Relaxed surfaces of NbMgB4 (Pmma)

Miller indices refer to the conventional cell with roughly a = 5.3 Å, b = 3.4 Å, c = 6.1 Å. A slab's termination, or an adsorbate's site, needn't be the most stable one. Unless it was free, the lattice is the bulk crystal's, which may come from another functional.

A (112) slab (40 B, 10 Mg and 10 Nb atoms), relaxed in r2SCAN:
60
Lattice="6.2874 0 0 -2.6892 8.4047 0 0 0 23.8753" pbc="T T F"
B 5.378 0.107 7.475
B 3.03 2.215 7.479
Mg 0.239 8.173 7.543
B 0.721 4.173 7.599
Mg 2.487 6.046 7.578
B -1.446 6.286 7.554
B 4.55 1.534 7.867
Nb 0.637 1.822 7.875
Nb 4.711 3.927 7.875
B 2.291 3.62 8.028
B 0.049 5.687 8.047
B -2.152 7.801 7.997
B 1.285 0.224 9.47
B 5.312 2.36 9.512
B 3.058 4.442 9.494
B 0.854 6.556 9.475
Nb 2.496 8.312 9.834
Nb 2.937 2.015 9.876
Mg 0.686 4.143 9.913
Mg -1.575 6.221 9.873
B 0.535 1.695 10.197
B 4.549 3.797 10.19
B 2.309 5.907 10.178
B 0.104 7.99 10.158
B 3.522 0.418 11.586
B 1.289 2.504 11.586
B -0.976 4.618 11.609
B 3.062 6.71 11.584
Nb 1.139 0.098 11.931
Mg 2.916 4.29 11.923
Nb 0.66 6.385 11.944
Mg 5.17 2.193 11.952
B 2.775 1.865 12.266
B 0.51 3.979 12.29
B -1.723 6.065 12.289
B 2.336 8.178 12.291
B 5.778 0.577 13.698
B 3.538 2.686 13.685
B 1.264 4.788 13.678
B -0.994 6.898 13.717
Mg 3.374 0.262 14.002
Mg 1.113 2.341 13.962
Nb -1.138 4.469 13.999
Nb 2.902 6.576 14.041
B 5.028 2.041 14.381
B 2.774 4.123 14.363
B 0.514 6.259 14.406
B -1.744 8.332 14.4
B 1.75 0.797 15.829
B -0.492 2.863 15.847
B 1.262 7.087 15.879
Nb 3.375 2.556 16.001
Nb 1.162 4.661 16
B 3.537 4.949 16.008
B 3.245 0.197 16.321
Mg 5.599 0.437 16.297
B 1.078 2.31 16.276
Mg -1.129 6.715 16.332
B -1.231 4.268 16.396
B 2.709 6.376 16.4

A (011) slab (32 B, 8 Mg and 8 Nb atoms), relaxed in r2SCAN:
48
Lattice="5.3122 0 0 0 7.0463 0 0 0 25.88" pbc="T T F"
Mg 1.328 5.011 7.386
B 3.167 1.46 7.606
B 4.802 1.46 7.606
B 0.46 2.842 8.091
B 2.196 2.842 8.091
Nb 3.984 6.473 8.301
Nb 1.328 0.734 8.831
B 3.112 4.235 8.775
B 4.856 4.235 8.775
B 0.439 5.57 9.6
B 2.217 5.57 9.6
Mg 3.984 2.144 9.668
Mg 1.328 3.42 10.32
B 3.091 6.949 10.371
B 4.877 6.949 10.371
B 0.455 1.244 11.084
B 2.201 1.244 11.084
Nb 3.984 4.785 11.072
B 3.105 2.612 11.838
B 4.863 2.612 11.838
Nb 1.328 6.115 11.828
Mg 3.984 0.453 12.589
B 0.436 3.946 12.575
B 2.22 3.946 12.575
Mg 1.328 1.777 13.291
B 3.092 5.331 13.305
B 4.876 5.331 13.305
B 0.449 6.665 14.042
B 2.207 6.665 14.042
Nb 3.984 3.162 14.052
B 3.111 0.987 14.796
B 4.857 0.987 14.796
Nb 1.328 4.491 14.808
B 0.435 2.328 15.509
B 2.221 2.328 15.509
Mg 3.984 5.856 15.56
Mg 1.328 0.086 16.213
B 3.095 3.707 16.28
B 4.873 3.707 16.28
Nb 3.984 1.496 17.049
B 0.456 5.042 17.105
B 2.2 5.042 17.105
Nb 1.328 2.804 17.579
B 3.116 6.435 17.789
B 4.852 6.435 17.789
B 0.511 0.771 18.274
B 2.146 0.771 18.274
Mg 3.984 4.266 18.494

A (010) slab (32 B, 8 Mg and 8 Nb atoms), relaxed in r2SCAN:
48
Lattice="5.3122 0 0 0 6.1918 0 0 0 28.2332" pbc="T T F"
Mg 1.328 3.86 7.342
Nb 3.984 5.467 7.662
B 3.072 0.785 9.047
B 4.896 0.785 9.047
B 0.474 2.314 9.007
B 2.182 2.314 9.007
B 3.101 3.861 9.02
B 4.868 3.861 9.02
B 0.45 5.431 9.071
B 2.206 5.431 9.071
Mg 3.984 2.335 10.702
Mg 1.328 3.844 10.728
Nb 3.984 5.408 10.74
Nb 1.328 0.753 10.769
B 3.091 0.782 12.429
B 4.877 0.782 12.429
B 0.449 2.315 12.435
B 2.207 2.315 12.435
B 3.107 3.873 12.442
B 4.861 3.873 12.442
B 0.438 5.398 12.434
B 2.218 5.398 12.434
Nb 1.328 0.779 14.117
Mg 3.984 2.343 14.116
Mg 1.328 3.849 14.117
Nb 3.984 5.413 14.116
B 3.094 0.793 15.799
B 4.874 0.793 15.799
B 0.451 2.318 15.791
B 2.205 2.318 15.791
B 3.105 3.877 15.798
B 4.863 3.877 15.798
B 0.435 5.41 15.804
B 2.221 5.41 15.804
Nb 1.328 0.784 17.493
Mg 3.984 2.348 17.505
Mg 1.328 3.857 17.531
Nb 3.984 5.438 17.464
B 3.106 0.761 19.162
B 4.862 0.761 19.162
B 0.445 2.331 19.214
B 2.212 2.331 19.214
B 3.13 3.878 19.226
B 4.838 3.878 19.226
B 0.416 5.407 19.186
B 2.24 5.407 19.186
Nb 1.328 0.725 20.571
Mg 3.984 2.332 20.891

A (210) slab (40 B, 10 Mg and 10 Nb atoms), relaxed in r2SCAN:
60
Lattice="6.1918 0 0 0 8.5713 0 0 0 23.8235" pbc="T T F"
B 5.433 0.618 7.497
B 2.304 0.674 7.54
Mg 3.868 2.468 7.533
B 0.759 4.903 7.497
B 3.888 4.959 7.54
Mg 2.324 6.754 7.533
Nb 0.766 2.496 7.856
Nb 5.426 6.782 7.856
B 0.78 0.054 7.952
B 3.864 0.076 7.976
B 5.412 4.339 7.952
B 2.328 4.361 7.976
B 2.343 3.227 9.437
B 3.849 7.512 9.437
B 5.395 3.209 9.477
B 0.796 7.494 9.477
Nb 5.419 0.806 9.85
Nb 0.773 5.092 9.85
Mg 2.346 0.809 9.861
Mg 3.846 5.095 9.861
B 0.782 2.683 10.169
B 3.871 2.684 10.166
B 2.321 6.97 10.166
B 5.41 6.969 10.169
B 3.872 1.598 11.548
B 2.32 5.884 11.548
B 0.794 1.586 11.58
B 5.398 5.872 11.58
Mg 2.348 3.463 11.912
Nb 5.4 3.463 11.912
Nb 0.792 7.748 11.912
Mg 3.844 7.748 11.912
B 5.398 1.053 12.244
B 0.794 5.339 12.244
B 2.32 1.041 12.276
B 3.872 5.327 12.276
B 0.782 4.242 13.654
B 3.871 4.241 13.657
B 2.321 8.527 13.657
B 5.41 8.527 13.654
Nb 0.773 1.834 13.974
Mg 3.846 1.83 13.962
Mg 2.346 6.116 13.962
Nb 5.419 6.119 13.974
B 5.395 3.716 14.346
B 0.796 8.002 14.346
B 2.343 3.698 14.387
B 3.849 7.984 14.387
B 2.328 2.564 15.847
B 3.864 6.849 15.847
B 5.412 2.586 15.871
B 0.78 6.871 15.871
Nb 5.426 0.144 15.968
Nb 0.766 4.429 15.968
Mg 2.324 0.171 16.291
B 0.759 2.022 16.326
B 3.888 1.966 16.284
Mg 3.868 4.457 16.291
B 2.304 6.252 16.284
B 5.433 6.308 16.326

A (012) slab (40 B, 10 Mg and 10 Nb atoms), relaxed in r2SCAN:
60
Lattice="5.3122 0 0 0 9.1425 0 0 0 25.0405" pbc="T T F"
Mg 3.984 4.042 7.356
B 3.195 6.428 7.467
B 4.773 6.428 7.467
B 3.151 1.678 7.571
B 4.817 1.678 7.571
Nb 3.984 8.647 7.591
Mg 1.328 5.117 8.357
B 0.456 7.416 8.438
B 2.2 7.416 8.438
B 0.462 2.812 8.467
B 2.194 2.812 8.467
Nb 1.328 0.553 8.569
B 3.111 3.873 9.648
B 4.858 3.873 9.648
Nb 3.984 6.148 9.715
B 3.096 8.435 9.707
B 4.873 8.435 9.707
Mg 3.984 1.621 9.771
B 0.459 0.344 10.817
B 2.197 0.344 10.817
Mg 1.328 2.631 10.776
B 0.437 4.889 10.781
B 2.219 4.889 10.781
Nb 1.328 7.193 10.785
B 3.107 1.386 11.983
B 4.862 1.386 11.983
Nb 3.984 3.667 11.975
B 3.095 5.958 11.954
B 4.874 5.958 11.954
Mg 3.984 8.256 11.977
Mg 1.328 0.131 13.064
B 0.439 2.429 13.087
B 2.218 2.429 13.087
Nb 1.328 4.72 13.066
B 0.451 7.001 13.058
B 2.205 7.001 13.058
B 3.115 8.043 14.223
B 4.853 8.043 14.223
Nb 3.984 1.194 14.255
B 3.093 3.498 14.26
B 4.875 3.498 14.26
Mg 3.984 5.756 14.265
Nb 1.328 2.239 15.325
Mg 1.328 6.766 15.269
B 0.44 9.094 15.333
B 2.217 9.094 15.333
B 0.455 4.513 15.393
B 2.202 4.513 15.393
Nb 3.984 7.834 16.472
B 3.112 0.971 16.603
B 4.856 0.971 16.603
B 3.118 5.575 16.574
B 4.85 5.575 16.574
Mg 3.984 3.27 16.684
Nb 1.328 8.882 17.45
B 0.495 6.709 17.469
B 2.161 6.709 17.469
B 0.539 1.959 17.574
B 2.117 1.959 17.574
Mg 1.328 4.345 17.684

A (111) slab (32 B, 8 Mg and 8 Nb atoms), relaxed in r2SCAN with the first 18 atoms held:
48
Lattice="6.2874 0 0 1.7991 6.8128 0 0 0 24.887" pbc="T T F"
B 5.31 1.803 10.619
B 4.563 3.391 10.827
Nb 2.921 1.599 11.051
B 3.066 6.593 11.254
B 0.532 1.405 11.487
Nb 6.964 6.399 11.691
B 5.323 4.607 11.915
B 4.575 6.195 12.122
Mg 2.921 4.39 12.332
B 1.279 2.597 12.555
B 6.807 4.215 12.769
Mg 5.165 2.423 12.992
B 3.511 0.618 13.202
B 2.764 2.205 13.41
Nb 1.122 0.413 13.633
B 7.555 5.408 13.837
B 5.02 0.22 14.07
Nb 5.165 5.214 14.273
B 4.846 5.066 7.648
Mg 2.457 4.797 7.756
B 4.153 6.501 7.805
B 7.033 2.973 8.235
B 6.343 4.516 8.232
B 3.066 1.052 8.584
Nb 4.751 2.797 8.578
B 2.318 2.594 8.836
Nb 0.702 0.8 9.159
B 7.15 5.823 9.243
B 4.604 0.591 9.42
Mg 4.759 5.605 9.837
B 3.066 3.783 9.972
B 2.302 5.391 10.178
Mg 6.98 3.633 10.456
B 3.53 3.409 14.488
B 2.781 5.021 14.68
Mg 1.095 3.189 14.857
B 5.77 1.424 15.146
B 5.015 3.021 15.34
Mg 3.375 1.197 15.785
B 3.514 6.244 15.923
B 0.948 1.026 16.098
Nb 7.414 5.98 16.109
B 5.747 4.254 16.525
B 5.028 5.762 16.596
Nb 3.329 4.069 16.671
B 1.709 2.359 16.957
B 1.075 3.874 17.112
Mg 5.681 2.088 17.512

A (111) slab (64 B, 16 Mg and 16 Nb atoms), relaxed in r2SCAN:
96
Lattice="7.0463 0 0 -3.2107 12.1581 0 0 0 25.3241" pbc="T T F"
B 4.538 2.675 7.646
B 5.725 3.722 7.8
Mg 3.643 4.941 7.772
Mg 2.012 11.003 7.794
B 3.061 0.038 8.224
B 4.382 1.082 8.218
B 1.437 6.112 8.217
B 2.725 7.137 8.373
Nb 2.305 2.197 8.59
B 0.182 3.373 8.579
Nb 0.675 8.243 8.645
B 1.482 4.485 8.821
B -1.406 9.477 8.757
B -0.12 10.552 8.798
B 5.866 0.634 9.217
Nb -0.654 5.613 9.153
Nb -2.221 11.711 9.212
B 4.196 6.743 9.252
B 0.142 1.781 9.418
B -1.49 7.881 9.412
Mg 3.434 9.031 9.548
Mg 5.025 2.909 9.838
B 2.829 4.08 9.976
B 1.25 10.15 9.971
B 4.186 5.228 10.182
B 2.606 11.287 10.161
Mg 3.704 0.249 10.456
Mg 2.07 6.329 10.47
B 1.496 1.402 10.63
B -0.125 7.485 10.64
B 2.841 2.536 10.827
B 1.243 8.618 10.84
Nb 0.69 3.657 11.031
Nb -0.892 9.72 11.085
B 5.539 4.804 11.248
B 3.954 10.864 11.239
B -0.127 5.914 11.473
B -1.71 11.989 11.475
Nb 6.37 0.969 11.679
Nb 4.762 7.064 11.68
B 4.216 2.111 11.93
B 2.613 8.193 11.907
B 5.555 3.234 12.135
B 3.958 9.308 12.098
Mg 3.386 4.376 12.331
Mg 1.789 10.453 12.321
B 1.226 5.498 12.547
B -0.368 11.575 12.556
B 4.215 0.581 12.777
B 2.598 6.662 12.768
Mg 2.055 1.703 12.993
Mg 0.441 7.785 13.003
B -0.114 2.845 13.189
B -1.728 8.929 13.226
B 1.225 3.968 13.394
B -0.382 10.044 13.417
Nb -0.929 5.11 13.645
Nb -2.532 11.173 13.644
B 3.94 6.248 13.849
B 5.568 0.165 13.851
B -0.098 1.275 14.076
B -1.723 7.373 14.085
Nb 3.122 8.517 14.239
Nb 4.751 2.422 14.293
B 2.6 3.543 14.497
B 0.987 9.619 14.484
B 3.945 4.677 14.694
B 2.355 10.752 14.684
Mg 1.737 5.83 14.868
Mg 0.161 11.908 14.854
B 1.255 0.851 15.142
B -0.375 6.95 15.163
B 2.612 1.999 15.348
B 0.98 8.087 15.353
Mg 0.416 3.17 15.486
Mg -1.204 9.206 15.776
B 5.299 4.298 15.906
B 3.72 10.356 15.912
B -0.425 5.445 16.107
Nb 4.451 6.526 16.112
B -1.966 11.494 16.072
Nb 6.095 0.466 16.171
B 3.959 1.594 16.503
B 2.351 7.685 16.526
B 3.636 8.76 16.567
B 5.259 2.706 16.745
Nb 3.136 3.882 16.734
Nb 1.556 9.995 16.679
B -0.494 11.1 16.951
B 1.059 4.997 17.106
B 2.38 6.041 17.1
B 0.793 12.125 17.107
B -0.284 2.358 17.524
Mg 0.218 7.235 17.53
Mg 1.798 1.138 17.552
B 0.903 3.404 17.678
